Relaxed crystal structures

GeSeS2 (P212121), relaxed in r2SCAN:
{"group": "P2_12_12_1", "cell": {"a": 5.085, "b": 9.169, "c": 9.014}, "sites": [["Ge", "4a", 0.0142, 0.2305, 0.8665], ["S", "4a", 0.2622, 0.3998, -0.0204], ["S", "4a", 0.2542, 0.0737, 0.7311], ["Se", "4a", 0.7995, 0.3562, 0.6692]]}

GeS3 (P212121), relaxed in r2SCAN:
{"group": "P2_12_12_1", "cell": {"a": 5.014, "b": 8.867, "c": 9.015}, "sites": [["Ge", "4a", 0.0042, 0.2469, 0.8655], ["S", "4a", 0.2531, 0.4083, -0.0029], ["S", "4a", 0.2346, 0.0998, 0.7074], ["S", "4a", 0.7768, 0.3881, 0.7008]]}

SnGeS2 (P21), relaxed in r2SCAN:
{"group": "P2_1", "cell": {"a": 5.887, "b": 5.857, "c": 5.92, "beta": 87.54}, "sites": [["Ge", "2a", 0.0118, 0.035, 0.7736], ["Sn", "2a", 0.4972, 1.0192, 0.2442], ["S", "2a", 0.5896, 0.5858, 0.3243], ["S", "2a", 0.934, 0.4377, 0.8345]]}

GeSe2S (P212121), relaxed in r2SCAN:
{"group": "P2_12_12_1", "cell": {"a": 5.123, "b": 9.537, "c": 9.192}, "sites": [["Ge", "4a", 0.0288, 0.2305, 0.8676], ["S", "4a", 0.2757, 0.392, -0.0198], ["Se", "4a", 0.2768, 0.0701, 0.7246], ["Se", "4a", 0.8183, 0.3507, 0.6733]]}

GeSi2H (P-1), relaxed in r2SCAN:
{"group": "P-1", "cell": {"a": 6.91, "b": 7.807, "c": 8.786, "alpha": 79.38, "beta": 98.08, "gamma": 73.35}, "sites": [["Si", "2i", 0.1697, 0.207, 0.4706], ["Si", "2i", 0.5607, 0.4133, 0.2732], ["Si", "2i", 0.7737, 0.5282, 0.6684], ["Si", "2i", 0.9763, 0.5904, 0.0939], ["Si", "2i", 0.4023, 0.8113, 0.8726], ["Si", "2i", 0.7598, 0.0334, 0.6607], ["Ge", "2i", 0.3733, 0.3233, 0.8718], ["Ge", "2i", 0.1804, 0.7022, 0.4854], ["Ge", "2i", 0.5789, 0.9093, 0.2845], ["H", "2i", 0.896, 0.9823, 0.8195], ["H", "2i", 0.1923, 0.8614, 0.9072], ["H", "2i", -0.0012, 0.7702, 1.0242]]}

GeSe2S (Pna21), relaxed in r2SCAN:
{"group": "Pna2_1", "cell": {"a": 5.751, "b": 10.971, "c": 6.936}, "sites": [["Ge", "4a", 0.0676, 0.158, 0], ["S", "4a", 0.207, 0.3339, 0.1184], ["Se", "4a", 0.0621, 0.1542, 0.6543], ["Se", "4a", 0.2536, 0.9831, 0.1344]]}

GeS3 (Pna21), relaxed in r2SCAN:
{"group": "Pna2_1", "cell": {"a": 5.872, "b": 10.336, "c": 6.798}, "sites": [["Ge", "4a", 0.0452, 0.1559, 0], ["S", "4a", 0.1905, 0.3408, 0.1152], ["S", "4a", 0.0478, 0.1518, 0.6672], ["S", "4a", 0.2146, 0.978, 0.1264]]}

GeSe2S (Pna21), relaxed in HSEsol:
{"group": "Pna2_1", "cell": {"a": 5.619, "b": 10.751, "c": 6.884}, "sites": [["Ge", "4a", 0.0699, 0.1564, 0], ["S", "4a", 0.203, 0.3367, 0.117], ["Se", "4a", 0.0661, 0.1545, 0.6552], ["Se", "4a", 0.2615, 0.9806, 0.1339]]}

GeSe2S (Cc), relaxed in r2SCAN:
{"group": "Cc", "cell": {"a": 7.878, "b": 10.829, "c": 5.69, "beta": 115.78}, "sites": [["Ge", "4a", 0, 0.903, 0], ["S", "4a", 0.8902, 0.0859, 0.066], ["Se", "4a", 0.3392, 0.9004, 0.2441], ["Se", "4a", 0.8691, 0.7233, 0.0993]]}

GeSeS2 (R-3), relaxed in r2SCAN:
{"group": "R-3", "cell": {"a": 14.746, "c": 11.237}, "sites": [["Ge", "18f", 0.2539, 0.1474, 0.0727], ["S", "18f", 0.1524, 0.2188, 0.1028], ["S", "18f", 0.2439, 0.0609, 0.2393], ["Se", "18f", 0.1237, 0.1545, 0.4526]]}

GeSeS2 (P-1), relaxed in r2SCAN:
{"group": "P-1", "cell": {"a": 9.344, "b": 9.715, "c": 8.566, "alpha": 104.59, "beta": 106.53, "gamma": 102.2}, "sites": [["Ge", "2i", 0.3252, 0.9493, 0.9379], ["Ge", "2i", 0.9089, 0.3414, 0.9651], ["Ge", "2i", 0.9867, 0.9339, 0.3171], ["S", "2i", 0.1878, 0.1132, 0.9449], ["S", "2i", 0.8314, 0.2857, 0.1725], ["S", "2i", 0.188, 0.8558, 0.2772], ["S", "2i", 0.507, 0.0224, 0.2024], ["S", "2i", 0.165, 0.4554, 0.0503], ["S", "2i", 0.1005, 0.1661, 0.5043], ["Se", "2i", 0.5678, 0.4878, 0.273], ["Se", "2i", 0.2922, 0.5635, 0.4866], ["Se", "2i", 0.5049, 0.3129, 0.5853]]}

GeSe2S (P3221), relaxed in r2SCAN:
{"group": "P3_221", "cell": {"a": 8.51, "c": 13.325}, "sites": [["Ge", "6c", 0.5759, 0.9283, 0.7695], ["S", "6c", 0.7404, 0.2138, 0.7121], ["Se", "6c", 0.3157, 0.888, 0.8612], ["Se", "6c", 0.7403, 0.8425, 0.8801]]}

GeSe2S (P21/c), relaxed in r2SCAN:
{"group": "P2_1/c", "cell": {"a": 6.82, "b": 11.061, "c": 5.84, "beta": 91.01}, "sites": [["Ge", "4e", 0.1236, 0.1617, 0.941], ["S", "4e", 0.2489, 0.3315, 0.7961], ["Se", "4e", 0.7725, 0.1518, 0.9302], ["Se", "4e", 0.2542, 0.9862, 0.7619]]}

GeSe2S (P-1), relaxed in r2SCAN:
{"group": "P-1", "cell": {"a": 5.889, "b": 6.581, "c": 6.982, "alpha": 111.62, "beta": 67.54, "gamma": 92.21}, "sites": [["Ge", "2i", 0.0973, 0.7874, 0.9818], ["S", "2i", 0.2916, 0.0678, 0.9075], ["Se", "2i", 0.2086, 0.4597, 0.6477], ["Se", "2i", 0.1644, 0.6948, 0.2575]]}
